Relaxed point defects in Cs2SnCaBr6 (P21/c)

Each is one defect in a periodic cell, named by the atoms that it adds and removes. Nearby atoms may have rearranged, and its site needn't be the most stable one. Unless it was free, the lattice is the bulk crystal's, which may come from another functional.

One interstitial H atom (Br36Ca6Cs12HSn6, charge +1), loosely relaxed in r2SCAN+rVV10:
61
Lattice="-0.0703 -8.0214 8.0358 -11.4251 0 -7.956 11.5657 -8.0214 -8.1156" pbc="T T T"
Br -0.039 -9.556 -13.53
Cs 3.197 -8.07 -12.142
Br 0.243 -6.498 -10.558
Br -0.051 -10.834 -9.236
Cs 3.403 -11.987 -8.157
Br 2.987 -8.296 -8.136
Ca 5.824 -8.027 -8.065
H 0.088 -12.052 -8.008
Ca -5.683 -7.997 -7.992
Sn 0.068 -7.942 -7.971
Br -2.841 -7.767 -8.039
Br 8.661 -7.757 -7.987
Cs -2.95 -4.024 -7.791
Br 0.228 -13.253 -6.806
Br 0.283 -5.575 -6.502
Br 5.676 -13.998 -6.1
Br -5.905 -5.883 -6.112
Br 5.548 -5.937 -6.14
Br 5.938 -9.968 -5.989
Br -5.529 -9.895 -5.871
Br -5.469 -1.912 -5.841
Br -0.1 -9.448 -5.478
Cs -8.443 -7.992 -4.158
Cs 3.056 -8.019 -4.165
Br -2.888 -12.289 -4.091
Br 2.943 -3.68 -4.06
Br 8.625 -12.245 -4.003
Ca -5.725 -12.015 -3.97
Ca 5.778 -12.037 -4.042
Br 2.935 -11.796 -4.047
Cs 8.437 -7.993 -3.985
Br -2.857 -4.378 -3.972
Ca -5.683 -4.038 -3.964
Sn 0.035 -4.018 -4.01
Sn 0.008 -11.949 -3.94
Br -8.527 -3.771 -3.872
Cs -2.974 -8.073 -3.759
Br 0.276 -6.405 -2.4
Br 5.58 -6.119 -2.171
Br 5.617 -14.109 -2.102
Br -5.898 -6.16 -2.063
Br 5.867 -10.074 -1.987
Br -5.452 -2.094 -1.877
Br -5.503 -10.174 -1.818
Br -0.222 -10.506 -1.547
Br -0.212 -2.459 -1.524
Cs 3.014 -12.01 -0.169
Cs 2.999 -4.075 -0.246
Cs 8.18 -12.075 0.044
Br 2.905 -8.292 -0.021
Sn -0.009 -8.024 0.02
Sn 0.016 -0.103 -0.044
Br -8.578 -8.344 0.102
Ca -5.739 -8.058 0.062
Br -2.907 -7.706 0.057
Cs -2.997 -3.994 0.244
Br 0.194 -5.552 1.596
Br -0.256 -9.612 2.423
Sn 0.001 -4.092 3.985
Cs -3.049 -7.996 4.174
Br 0.113 -6.594 5.513

One interstitial H atom (Br36Ca6Cs12HSn6, charge -1), loosely relaxed in r2SCAN+rVV10:
61
Lattice="-0.0703 -8.0214 8.0358 -11.4251 0 -7.956 11.5657 -8.0214 -8.1156" pbc="T T T"
Br 0.051 -9.199 -13.319
Cs 3.206 -8.016 -12.295
Ca -5.629 -4.012 -11.999
Cs -2.868 -8.1 -11.666
Br 0.468 -6.397 -10.415
Br -0.303 -10.301 -9.619
Cs 2.818 -12.157 -8.747
Cs -8.386 -3.948 -8.194
Sn 0.081 -16.006 -8.059
Sn 0.054 -8.095 -8.066
Br 8.619 -7.656 -8.059
Br 2.986 -8.526 -8
Ca 5.794 -8.022 -8.038
Br -2.861 -7.597 -7.99
Cs -2.905 -11.989 -7.77
Cs -2.788 -3.938 -7.684
Br 0.319 -13.487 -6.58
Br 5.506 -13.798 -6.29
Br 0.326 -5.575 -6.281
Br -5.883 -5.829 -6.219
Br 5.449 -5.816 -6.243
Br 6.155 -9.858 -5.865
Br -5.259 -1.771 -5.836
Br -5.371 -9.814 -5.749
Br -0.251 -9.622 -5.599
Cs 2.957 -7.987 -4.307
Br -8.465 -3.605 -4.225
Sn 0.04 -12.071 -4.068
Cs -8.446 -7.958 -4.15
Ca -5.727 -3.97 -4.067
Br -2.897 -12.493 -4.024
Ca 5.761 -12.038 -4.049
Br 2.939 -11.618 -4.036
Br 2.981 -3.572 -3.983
Br -2.875 -4.373 -3.936
Sn 0.074 -3.99 -3.945
Cs -2.851 -8.065 -3.693
Br 8.503 -12.498 -3.564
Br 0.367 -6.418 -2.342
Br 5.397 -14.191 -2.166
Br 5.446 -6.213 -2.233
Br -5.912 -6.149 -2.176
Br 5.961 -10.2 -1.852
Br -5.621 -2.058 -1.919
Br -5.384 -10.209 -1.764
Br -0.297 -10.467 -1.678
Br -0.275 -2.499 -1.403
Cs 2.838 -12.205 -0.336
Cs -3.277 -4.046 -0.124
Br 2.946 -8.612 -0.032
Br -8.515 -8.335 0.008
Sn 0.094 -8.061 0.019
Ca -5.696 -7.983 0.031
Ca 5.743 -8.041 -0.031
Br -2.868 -7.604 0.049
Br 0.832 -5.945 1.701
H -1.514 -3.831 1.906
Br -0.317 -9.669 2.436
Sn -0.461 -3.907 3.376
Cs -2.925 -8.09 4.397
Br 0.191 -6.545 5.635

One interstitial H atom (Br36Ca6Cs12HSn6, atomic moments summing to 0.8 μB), loosely relaxed in r2SCAN+rVV10:
61
Lattice="-0.0703 -8.0214 8.0358 -11.4251 0 -7.956 11.5657 -8.0214 -8.1156" pbc="T T T"
Br 0.13 -9.291 -13.472
Cs 3.212 -8.053 -12.229
Ca -5.63 -4.007 -11.994
Cs -2.853 -8.065 -11.762
Br 0.422 -6.342 -10.378
Br -0.192 -10.271 -9.766
Cs 2.865 -12.151 -8.587
Sn 0.065 -8.112 -8.095
Br 8.653 -7.704 -8.103
Cs -8.395 -3.978 -8.094
Br 2.973 -8.461 -7.984
Ca 5.804 -8.015 -8.044
Br -2.829 -7.664 -8.039
Cs -2.866 -11.964 -7.791
Cs -2.811 -3.957 -7.767
Br 0.278 -13.618 -6.449
Br 5.568 -13.829 -6.261
Br -5.818 -5.862 -6.176
Br 5.515 -5.846 -6.211
Br 0.264 -5.731 -6.223
Br 6.156 -9.887 -5.902
Br -5.352 -1.811 -5.873
Br -5.387 -9.847 -5.781
Br -0.245 -9.7 -5.702
Cs 2.975 -8.002 -4.235
Br -8.516 -3.701 -4.158
Sn 0.041 -12.057 -4.052
Ca 5.762 -12.034 -4.051
Br 2.927 -11.662 -4.054
Cs -8.451 -7.945 -4.073
Ca -5.754 -3.972 -4.054
Br -2.871 -12.433 -3.979
Sn 0.075 -4.022 -3.97
Br 2.955 -3.614 -3.993
Br -2.869 -4.281 -3.941
Cs -2.865 -8.013 -3.79
Br 8.52 -12.485 -3.513
Br 0.331 -6.358 -2.25
Br 5.483 -6.18 -2.197
Br 5.419 -14.17 -2.15
Br -5.871 -6.122 -2.145
Br 5.93 -10.174 -1.884
Br -5.66 -2.042 -1.93
Br -5.424 -10.173 -1.794
Br -0.224 -10.373 -1.733
Br -0.198 -2.37 -1.57
Cs 2.864 -12.185 -0.252
Cs -3.243 -4.028 -0.184
Br 2.936 -8.528 0.011
Br -8.544 -8.284 -0.029
Sn 0.078 -8.073 0.023
Ca -5.699 -7.983 0.025
Ca 5.755 -8.044 -0.033
Sn -11.481 -7.948 0.004
Br -2.847 -7.637 0.054
Br 0.65 -5.985 1.829
H -1.591 -3.831 1.973
Br -0.29 -9.775 2.364
Sn -0.509 -3.898 3.405
Cs -2.948 -8.094 4.298
Br 0.139 -6.381 5.697
